Relaxed structures: P42/mnm GeO2(100) on Pnma BiF3(100)

5 cells of GeO2(100) on 2 of BiF3(100), with [010] along [001]; the film is strained by −0.6% and −0.7% in the plane and +0.7% along its normal. The learned potential PET-MAD placed the film on the substrate, for up to three pairs of terminations. DFT then relaxed up to 6 Å on each side of the interface, with the rest of the substrate held and the rest of the film rigid, and the same atoms of each slab alone.

The interface (24 Bi, 72 F, 40 Ge and 80 O atoms), relaxed in r2SCAN+rVV10:
216
Lattice="4.3694 0 0 0 14.2922 0 0 0 53.76" pbc="T T F"
F 2.31 1.78 7.434
F 2.31 8.926 7.434
Bi 4.094 1.781 8.597
Bi 4.094 8.927 8.597
F 0.428 4.011 8.679
F 0.437 6.704 8.675
F 0.428 11.158 8.679
F 0.437 13.851 8.675
F 2.664 0.524 9.878
F 2.661 3.041 9.877
F 2.664 7.671 9.878
F 2.661 10.187 9.877
Bi 1.617 5.353 9.982
Bi 1.617 12.499 9.982
F 0.304 1.781 10.912
F 0.304 8.927 10.912
F 4.081 5.359 11.05
F 4.081 12.505 11.05
Bi 2.443 1.782 11.877
Bi 2.443 8.929 11.877
F 1.73 4.055 12.05
F 1.735 6.655 12.052
F 1.73 11.202 12.05
F 1.735 13.801 12.052
F 3.943 0.486 13.261
F 3.943 3.087 13.261
F 3.943 7.632 13.261
F 3.943 10.233 13.261
Bi 0.295 5.36 13.488
Bi 0.295 12.506 13.488
F 1.885 1.786 14.274
F 1.885 8.933 14.274
F 2.485 5.36 14.469
F 2.485 12.506 14.469
Bi 4.074 1.786 15.255
Bi 4.074 8.933 15.255
F 0.427 4.059 15.482
F 0.427 6.66 15.482
F 0.427 11.205 15.482
F 0.427 13.806 15.482
F 2.611 0.486 16.651
F 2.611 3.087 16.651
F 2.611 7.632 16.651
F 2.611 10.233 16.651
Bi 1.89 5.36 16.878
Bi 1.89 12.506 16.878
F 0.3 1.786 17.665
F 0.3 8.933 17.665
F 4.069 5.36 17.859
F 4.069 12.506 17.859
Bi 2.48 1.786 18.646
Bi 2.48 8.933 18.646
F 1.758 4.059 18.873
F 1.758 6.66 18.873
F 1.758 11.205 18.873
F 1.758 13.806 18.873
F 3.943 0.486 20.041
F 3.943 3.087 20.041
F 3.943 7.632 20.041
F 3.943 10.233 20.041
Bi 0.295 5.36 20.268
Bi 0.295 12.506 20.268
F 1.885 1.786 21.055
F 1.885 8.933 21.055
F 2.485 5.36 21.249
F 2.485 12.506 21.249
Bi 4.074 1.786 22.036
Bi 4.074 8.933 22.036
F 0.471 4.046 22.216
F 0.48 6.666 22.247
F 0.417 13.785 22.245
F 0.403 11.21 22.262
F 2.577 0.48 23.42
F 2.666 7.593 23.442
F 2.619 10.203 23.435
F 2.608 3.076 23.535
Bi 1.903 5.408 23.624
Bi 1.924 12.491 23.625
F 0.282 1.598 24.325
F 4.115 5.258 24.482
F 0.271 8.96 24.51
F 4.122 12.473 24.626
Bi 2.752 1.736 25.464
F 1.507 6.738 25.548
Bi 2.709 8.936 25.562
F 1.819 11.2 25.64
F 1.889 13.719 25.63
F 2.068 4.405 25.959
F 4.274 3.053 26.334
F 3.98 0.4 26.67
Bi 0.096 5.254 26.814
F 3.917 10.296 26.828
Bi 0.395 12.502 26.936
F 3.623 7.427 26.954
F 3.04 12.653 28.361
F 3.317 4.145 28.55
O 1.232 5.611 28.84
O 1.3 8.422 28.836
O 1.225 2.634 28.863
O 1.097 14.094 28.94
O 1.083 11.249 28.954
Ge 1.939 4.08 29.752
Ge 1.876 12.69 29.843
Ge 1.725 1.246 29.862
Ge 1.799 7.013 29.881
Ge 1.751 9.83 29.873
O 2.793 5.596 30.63
O 2.812 11.225 30.623
O 2.813 14.14 30.624
O 2.798 2.649 30.671
O 2.831 8.418 30.651
O 0.585 4.126 31.156
O 0.563 6.997 31.215
O 0.582 12.686 31.234
O 0.572 1.25 31.258
O 0.57 9.819 31.254
Ge 4.046 2.701 32.035
Ge 4.059 5.533 32.022
Ge 4.026 8.402 32.085
Ge 4.044 11.267 32.051
Ge 4.035 14.122 32.059
O 3.186 1.258 32.912
O 3.188 4.126 32.882
O 3.189 6.968 32.901
O 3.176 9.839 32.902
O 3.16 12.688 32.878
O 1.002 2.696 33.405
O 1.007 5.548 33.402
O 1.005 8.401 33.415
O 0.991 11.262 33.418
O 0.995 14.115 33.419
Ge 1.858 1.258 34.262
Ge 1.858 4.116 34.262
Ge 1.858 6.975 34.262
Ge 1.858 9.833 34.262
Ge 1.858 12.691 34.262
O 2.704 2.69 35.125
O 2.704 5.549 35.125
O 2.704 8.407 35.125
O 2.704 11.266 35.125
O 2.704 14.124 35.125
O 0.519 1.262 35.613
O 0.519 4.12 35.613
O 0.519 6.979 35.613
O 0.519 9.837 35.613
O 0.519 12.695 35.613
Ge 4.042 2.687 36.477
Ge 4.042 5.545 36.477
Ge 4.042 8.403 36.477
Ge 4.042 11.262 36.477
Ge 4.042 14.12 36.477
O 3.196 1.255 37.34
O 3.196 4.113 37.34
O 3.196 6.972 37.34
O 3.196 9.83 37.34
O 3.196 12.689 37.34
O 1.01 2.684 37.829
O 1.01 5.543 37.829
O 1.01 8.401 37.829
O 1.01 11.26 37.829
O 1.01 14.118 37.829
Ge 1.858 1.258 38.691
Ge 1.858 4.116 38.691
Ge 1.858 6.975 38.691
Ge 1.858 9.833 38.691
Ge 1.858 12.691 38.691
O 2.704 2.69 39.555
O 2.704 5.549 39.555
O 2.704 8.407 39.555
O 2.704 11.266 39.555
O 2.704 14.124 39.555
O 0.519 1.262 40.043
O 0.519 4.12 40.043
O 0.519 6.979 40.043
O 0.519 9.837 40.043
O 0.519 12.695 40.043
Ge 4.042 2.687 40.906
Ge 4.042 5.545 40.906
Ge 4.042 8.403 40.906
Ge 4.042 11.262 40.906
Ge 4.042 14.12 40.906
O 3.185 1.258 41.755
O 3.185 4.117 41.755
O 3.185 6.975 41.755
O 3.185 9.833 41.755
O 3.185 12.692 41.755
O 1.001 2.688 42.278
O 1.001 5.546 42.278
O 1.001 8.405 42.278
O 1.001 11.263 42.278
O 1.001 14.121 42.278
Ge 1.861 1.257 43.121
Ge 1.861 4.116 43.121
Ge 1.861 6.974 43.121
Ge 1.861 9.833 43.121
Ge 1.861 12.691 43.121
O 2.786 2.687 43.931
O 2.786 5.546 43.931
O 2.786 8.404 43.931
O 2.786 11.262 43.931
O 2.786 14.121 43.931
O 0.678 1.259 44.563
O 0.678 4.117 44.563
O 0.678 6.975 44.563
O 0.678 9.834 44.563
O 0.678 12.692 44.563
Ge 3.969 2.686 45.332
Ge 3.969 5.544 45.332
Ge 3.969 8.402 45.332
Ge 3.969 11.261 45.332
Ge 3.969 14.119 45.332
O 3.441 1.257 46.305
O 3.441 4.115 46.305
O 3.441 6.974 46.305
O 3.441 9.832 46.305
O 3.441 12.691 46.305

The strained slab of P42/mnm GeO2(100) alone (40 Ge and 80 O atoms), relaxed in r2SCAN+rVV10:
120
Lattice="4.3694 0 0 0 14.2922 0 0 0 30.72" pbc="T T F"
O 1.228 2.683 6.658
O 1.228 5.542 6.658
O 1.228 8.4 6.657
O 1.228 11.258 6.658
O 1.228 14.117 6.658
Ge 1.767 1.255 7.621
Ge 1.767 4.113 7.622
Ge 1.767 6.971 7.622
Ge 1.767 9.829 7.621
Ge 1.767 12.688 7.622
O 2.847 2.684 8.388
O 2.847 5.543 8.388
O 2.848 8.402 8.388
O 2.848 11.258 8.388
O 2.848 14.119 8.388
O 0.585 1.255 9.018
O 0.584 4.113 9.018
O 0.585 6.971 9.018
O 0.585 9.829 9.018
O 0.585 12.688 9.018
Ge 4.032 2.684 9.825
Ge 4.032 5.543 9.826
Ge 4.032 8.401 9.826
Ge 4.032 11.259 9.826
Ge 4.032 14.118 9.825
O 3.169 1.254 10.669
O 3.168 4.113 10.669
O 3.168 6.972 10.669
O 3.169 9.83 10.669
O 3.17 12.689 10.67
O 0.987 2.684 11.192
O 0.987 5.543 11.193
O 0.987 8.401 11.192
O 0.988 11.26 11.192
O 0.988 14.118 11.192
Ge 1.848 1.254 12.038
Ge 1.848 4.113 12.038
Ge 1.848 6.971 12.038
Ge 1.848 9.83 12.038
Ge 1.848 12.688 12.038
O 2.695 2.687 12.902
O 2.695 5.546 12.902
O 2.695 8.404 12.902
O 2.695 11.262 12.902
O 2.695 14.121 12.902
O 0.509 1.259 13.39
O 0.509 4.117 13.39
O 0.509 6.975 13.39
O 0.509 9.834 13.39
O 0.509 12.692 13.39
Ge 4.032 2.683 14.253
Ge 4.032 5.542 14.253
Ge 4.032 8.4 14.253
Ge 4.032 11.259 14.253
Ge 4.032 14.117 14.253
O 3.186 1.252 15.116
O 3.186 4.11 15.116
O 3.186 6.968 15.116
O 3.186 9.827 15.116
O 3.186 12.685 15.116
O 1 2.681 15.605
O 1 5.54 15.605
O 1 8.398 15.605
O 1 11.257 15.605
O 1 14.115 15.605
Ge 1.848 1.254 16.467
Ge 1.848 4.113 16.467
Ge 1.848 6.971 16.467
Ge 1.848 9.83 16.467
Ge 1.848 12.688 16.467
O 2.695 2.687 17.331
O 2.695 5.546 17.331
O 2.695 8.404 17.331
O 2.695 11.262 17.331
O 2.695 14.121 17.331
O 0.509 1.259 17.819
O 0.509 4.117 17.819
O 0.509 6.975 17.819
O 0.509 9.834 17.819
O 0.509 12.692 17.819
Ge 4.032 2.683 18.682
Ge 4.032 5.542 18.682
Ge 4.032 8.4 18.682
Ge 4.032 11.259 18.682
Ge 4.032 14.117 18.682
O 3.175 1.255 19.531
O 3.175 4.113 19.531
O 3.175 6.972 19.531
O 3.175 9.83 19.531
O 3.175 12.689 19.531
O 0.991 2.684 20.054
O 0.991 5.543 20.054
O 0.991 8.401 20.054
O 0.991 11.26 20.054
O 0.991 14.118 20.054
Ge 1.851 1.254 20.898
Ge 1.851 4.113 20.898
Ge 1.851 6.971 20.898
Ge 1.851 9.83 20.898
Ge 1.851 12.688 20.898
O 2.776 2.684 21.707
O 2.776 5.542 21.707
O 2.776 8.401 21.707
O 2.776 11.259 21.707
O 2.776 14.118 21.707
O 0.668 1.255 22.339
O 0.668 4.114 22.339
O 0.668 6.972 22.339
O 0.668 9.831 22.339
O 0.668 12.689 22.339
Ge 3.959 2.682 23.108
Ge 3.959 5.541 23.108
Ge 3.959 8.399 23.108
Ge 3.959 11.258 23.108
Ge 3.959 14.116 23.108
O 3.431 1.254 24.081
O 3.431 4.112 24.081
O 3.431 6.97 24.081
O 3.431 9.829 24.081
O 3.431 12.687 24.081

The interface (24 Bi, 72 F, 40 Ge and 80 O atoms), relaxed in r2SCAN+rVV10:
216
Lattice="4.3694 0 0 0 14.2922 0 0 0 51.2" pbc="T T F"
F 2.811 0.297 6.674
F 2.796 3.282 6.667
F 2.811 7.443 6.674
F 2.796 10.428 6.667
Bi 1.998 5.362 7.144
Bi 1.998 12.508 7.144
F 0.526 1.797 7.749
F 0.526 8.943 7.749
F 4.034 5.356 7.888
F 4.034 12.502 7.888
Bi 2.783 1.791 8.395
Bi 2.783 8.937 8.395
F 1.818 4.114 8.908
F 1.814 6.609 8.908
F 1.818 11.26 8.908
F 1.814 13.755 8.908
F 3.972 0.442 10.129
F 3.977 3.136 10.13
F 3.972 7.588 10.129
F 3.977 10.282 10.13
Bi 0.252 5.361 10.443
Bi 0.252 12.507 10.443
F 1.942 1.787 11.212
F 1.942 8.933 11.212
F 2.495 5.36 11.354
F 2.495 12.506 11.354
Bi 4.074 1.786 12.128
Bi 4.074 8.933 12.128
F 0.427 4.059 12.355
F 0.427 6.66 12.355
F 0.427 11.205 12.355
F 0.427 13.806 12.355
F 2.611 0.486 13.524
F 2.611 3.087 13.524
F 2.611 7.632 13.524
F 2.611 10.233 13.524
Bi 1.89 5.36 13.751
Bi 1.89 12.506 13.751
F 0.3 1.786 14.537
F 0.3 8.933 14.537
F 4.069 5.36 14.732
F 4.069 12.506 14.732
Bi 2.48 1.786 15.518
Bi 2.48 8.933 15.518
F 1.758 4.059 15.745
F 1.758 6.66 15.745
F 1.758 11.205 15.745
F 1.758 13.806 15.745
F 3.943 0.486 16.914
F 3.943 3.087 16.914
F 3.943 7.632 16.914
F 3.943 10.233 16.914
Bi 0.295 5.36 17.141
Bi 0.295 12.506 17.141
F 1.885 1.786 17.928
F 1.885 8.933 17.928
F 2.485 5.36 18.122
F 2.485 12.506 18.122
Bi 4.074 1.786 18.909
Bi 4.074 8.933 18.909
F 0.427 4.059 19.136
F 0.427 6.66 19.136
F 0.427 11.205 19.136
F 0.427 13.806 19.136
F 2.611 0.486 20.304
F 2.611 3.087 20.304
F 2.611 7.632 20.304
F 2.611 10.233 20.304
Bi 1.89 5.36 20.531
Bi 1.89 12.506 20.531
F 0.34 1.783 21.35
F 0.32 8.931 21.275
F 3.991 5.287 21.596
F 3.99 12.586 21.595
Bi 2.357 8.932 22.233
Bi 2.425 1.786 22.264
F 1.596 6.664 22.416
F 1.606 11.203 22.417
F 1.651 3.973 22.473
F 1.645 13.893 22.477
F 3.805 7.447 23.625
F 3.796 10.417 23.629
F 3.977 0.461 23.904
F 3.977 3.11 23.906
Bi 0.324 5.313 23.996
Bi 0.321 12.548 23.995
F 1.561 8.93 24.413
F 2.51 5.237 24.626
F 2.507 12.626 24.617
F 1.875 1.783 24.682
Bi 3.705 8.93 25.482
Bi 3.704 1.786 25.794
F 0.417 4.482 26.427
F 0.428 13.393 26.423
F 0.419 7.35 26.523
F 0.424 10.506 26.521
O 2.406 0.508 27.139
O 2.406 3.068 27.14
O 2.475 6.087 27.206
O 2.407 8.935 27.234
O 2.478 11.782 27.209
Ge 1.639 4.665 27.876
Ge 1.641 13.204 27.878
Ge 1.642 7.449 28.061
Ge 1.644 10.419 28.063
Ge 1.701 1.788 28.265
O 0.655 0.374 28.773
O 0.654 3.203 28.772
O 0.652 6.037 28.82
O 0.649 8.934 28.79
O 0.655 11.833 28.824
O 2.878 4.601 29.404
O 2.879 13.271 29.405
O 2.938 1.789 29.515
O 2.879 7.513 29.457
O 2.879 10.359 29.461
Ge 3.776 6.067 30.208
Ge 3.777 11.805 30.21
Ge 3.813 0.328 30.278
Ge 3.812 3.252 30.277
Ge 3.811 8.935 30.252
O 0.342 1.791 31.065
O 0.309 4.649 31.086
O 0.308 7.495 31.077
O 0.306 10.376 31.078
O 0.31 13.223 31.086
O 2.5 0.361 31.634
O 2.499 3.217 31.633
O 2.489 6.066 31.615
O 2.494 8.935 31.63
O 2.49 11.806 31.616
Ge 1.625 1.789 32.462
Ge 1.625 4.647 32.462
Ge 1.625 7.506 32.462
Ge 1.625 10.364 32.462
Ge 1.625 13.223 32.462
O 0.778 0.363 33.326
O 0.778 3.221 33.326
O 0.778 6.08 33.326
O 0.778 8.938 33.326
O 0.778 11.797 33.326
O 2.963 1.793 33.814
O 2.963 4.651 33.814
O 2.963 7.51 33.814
O 2.963 10.368 33.814
O 2.963 13.227 33.814
Ge 3.81 0.359 34.677
Ge 3.81 3.218 34.677
Ge 3.81 6.076 34.677
Ge 3.81 8.934 34.677
Ge 3.81 11.793 34.677
O 0.287 1.786 35.54
O 0.287 4.644 35.54
O 0.287 7.503 35.54
O 0.287 10.361 35.54
O 0.287 13.22 35.54
O 2.472 0.357 36.029
O 2.472 3.216 36.029
O 2.472 6.074 36.029
O 2.472 8.932 36.029
O 2.472 11.791 36.029
Ge 1.625 1.789 36.891
Ge 1.625 4.647 36.891
Ge 1.625 7.506 36.891
Ge 1.625 10.364 36.891
Ge 1.625 13.223 36.891
O 0.778 0.363 37.755
O 0.778 3.221 37.755
O 0.778 6.08 37.755
O 0.778 8.938 37.755
O 0.778 11.797 37.755
O 2.963 1.793 38.243
O 2.963 4.651 38.243
O 2.963 7.51 38.243
O 2.963 10.368 38.243
O 2.963 13.227 38.243
Ge 3.81 0.359 39.106
Ge 3.81 3.218 39.106
Ge 3.81 6.076 39.106
Ge 3.81 8.934 39.106
Ge 3.81 11.793 39.106
O 0.298 1.789 39.955
O 0.298 4.648 39.955
O 0.298 7.506 39.955
O 0.298 10.365 39.955
O 0.298 13.223 39.955
O 2.482 0.36 40.478
O 2.482 3.219 40.478
O 2.482 6.077 40.478
O 2.482 8.936 40.478
O 2.482 11.794 40.478
Ge 1.622 1.789 41.322
Ge 1.622 4.647 41.322
Ge 1.622 7.505 41.322
Ge 1.622 10.364 41.322
Ge 1.622 13.222 41.322
O 0.697 0.36 42.131
O 0.697 3.218 42.131
O 0.697 6.077 42.131
O 0.697 8.935 42.131
O 0.697 11.794 42.131
O 2.805 1.79 42.763
O 2.805 4.648 42.763
O 2.805 7.507 42.763
O 2.805 10.365 42.763
O 2.805 13.223 42.763
Ge 3.883 0.358 43.532
Ge 3.883 3.217 43.532
Ge 3.883 6.075 43.532
Ge 3.883 8.934 43.532
Ge 3.883 11.792 43.532
O 0.041 1.788 44.506
O 0.041 4.646 44.506
O 0.041 7.505 44.506
O 0.041 10.363 44.506
O 0.041 13.222 44.506
